Relaxed structures: P-3m1 BaMg2As2(0001) on P-3m1 La2O2S(0001)

3 cells of BaMg2As2(0001) on 4 of La2O2S(0001), with [01-10] along [11-20]; the film is strained by +4.5% and +4.5% in the plane and −2.5% along its normal. The learned potential PET-MAD placed the film on the substrate, for up to three pairs of terminations. DFT then relaxed up to 6 Å on each side of the interface, with the rest of the substrate held and the rest of the film rigid, and the same atoms of each slab alone.

The interface (18 As, 9 Ba, 24 La, 18 Mg, 24 O and 12 S atoms), relaxed in r2SCAN+rVV10:
105
Lattice="8.0848 0 0 -4.0424 7.0017 0 0 0 56" pbc="T T F"
O -0.005 2.33 7.255
O 4.037 2.33 7.255
O -2.026 5.831 7.255
O 2.016 5.831 7.255
La 2.015 1.164 7.823
La 6.057 1.164 7.823
La -0.006 4.665 7.823
La 4.036 4.665 7.823
S 4.037 0.001 9.79
S 8.08 0.001 9.79
S 2.016 3.501 9.79
S 6.059 3.501 9.79
La -0.007 2.331 11.747
La 4.035 2.331 11.747
La -2.028 5.832 11.747
La 2.014 5.832 11.747
O 2.021 1.167 12.38
O 6.064 1.167 12.38
O 0 4.668 12.38
O 4.042 4.668 12.38
O 0 2.334 14.16
O 4.042 2.334 14.16
O -2.021 5.835 14.16
O 2.021 5.835 14.16
La 2.021 1.167 14.794
La 6.064 1.167 14.794
La 0 4.668 14.794
La 4.042 4.668 14.794
S 0 0 16.735
S 4.042 0 16.735
S -2.021 3.501 16.735
S 2.021 3.501 16.735
La 0 2.334 18.677
La 4.042 2.334 18.677
La -2.021 5.835 18.677
La 2.021 5.835 18.677
O 2.021 1.167 19.311
O 6.064 1.167 19.311
O 0 4.668 19.311
O 4.042 4.668 19.311
O 0 2.334 21.091
O 4.042 2.334 21.091
O -2.021 5.835 21.091
O 2.021 5.835 21.091
La 2.02 1.167 21.729
La 6.065 1.166 21.727
La -0.002 4.67 21.727
La 4.039 4.667 21.727
S 2.003 3.539 23.636
S 0.04 6.997 23.634
S 4.017 6.968 23.634
S -2.021 3.5 23.782
La 2.023 5.833 25.648
La -0.05 2.092 25.658
La 3.862 2.495 25.654
La -1.783 5.907 25.661
O 2.022 1.165 25.984
O 5.461 1.024 26.356
O 0.409 4.22 26.354
O 4.224 5.255 26.356
Mg 4.958 1.029 28.318
Mg 0.663 3.785 28.317
Mg 4.471 5.688 28.318
As -0.556 1.204 28.95
As 3.333 3.378 28.949
As -0.767 5.923 28.956
Ba 2.016 1.168 31.041
Ba 6.058 3.501 31.032
Ba 2.016 5.835 31.115
As 4.712 1.168 33.1
As 0.67 3.502 33.1
As 4.712 5.836 33.1
Mg 7.406 1.167 33.882
Mg 3.364 3.501 33.882
Mg -0.678 5.835 33.882
Mg 4.71 1.166 35.762
Mg 0.667 3.5 35.762
Mg 4.71 5.834 35.762
As 7.406 1.166 36.545
As 3.364 3.5 36.545
As -0.679 5.834 36.545
Ba 2.017 1.167 38.591
Ba 6.059 3.501 38.591
Ba 2.017 5.835 38.591
As 4.712 1.168 40.636
As 0.67 3.502 40.636
As 4.712 5.836 40.636
Mg 7.406 1.167 41.419
Mg 3.364 3.501 41.419
Mg -0.678 5.835 41.419
Mg 4.71 1.166 43.298
Mg 0.667 3.5 43.298
Mg 4.71 5.834 43.298
As 7.406 1.166 44.081
As 3.364 3.5 44.081
As -0.679 5.834 44.081
Ba 2.014 1.169 46.111
Ba 6.057 3.503 46.111
Ba 2.014 5.837 46.111
As 4.704 1.165 48.23
As 0.662 3.499 48.23
As 4.704 5.833 48.23
Mg 7.399 1.166 48.746
Mg 3.357 3.5 48.746
Mg -0.686 5.834 48.746

The strained slab of P-3m1 BaMg2As2(0001) alone (18 As, 9 Ba and 18 Mg atoms), relaxed in r2SCAN+rVV10:
45
Lattice="8.0848 0 0 -4.0424 7.0017 0 0 0 33.6" pbc="T T F"
Mg 4.711 1.167 6.646
Mg 0.668 3.501 6.646
Mg 4.711 5.835 6.646
As 7.406 1.163 7.16
As 3.363 3.497 7.16
As -0.679 5.831 7.16
Ba 2.016 1.165 9.278
Ba 6.059 3.499 9.278
Ba 2.016 5.833 9.278
As 4.712 1.167 11.308
As 0.669 3.501 11.308
As 4.712 5.834 11.308
Mg 7.406 1.166 12.09
Mg 3.363 3.5 12.09
Mg -0.679 5.833 12.09
Mg 4.709 1.165 13.97
Mg 0.667 3.499 13.97
Mg 4.709 5.833 13.97
As 7.405 1.165 14.753
As 3.363 3.499 14.753
As -0.68 5.833 14.753
Ba 2.016 1.165 16.799
Ba 6.058 3.499 16.799
Ba 2.016 5.833 16.799
As 4.712 1.167 18.845
As 0.669 3.501 18.845
As 4.712 5.834 18.845
Mg 7.406 1.166 19.627
Mg 3.363 3.5 19.627
Mg -0.679 5.833 19.627
Mg 4.709 1.165 21.506
Mg 0.667 3.499 21.506
Mg 4.709 5.833 21.506
As 7.405 1.165 22.29
As 3.363 3.499 22.29
As -0.68 5.833 22.29
Ba 2.014 1.167 24.32
Ba 6.056 3.501 24.32
Ba 2.014 5.835 24.32
As 4.704 1.163 26.438
As 0.661 3.497 26.438
As 4.704 5.831 26.438
Mg 7.399 1.165 26.954
Mg 3.356 3.499 26.954
Mg -0.686 5.832 26.954
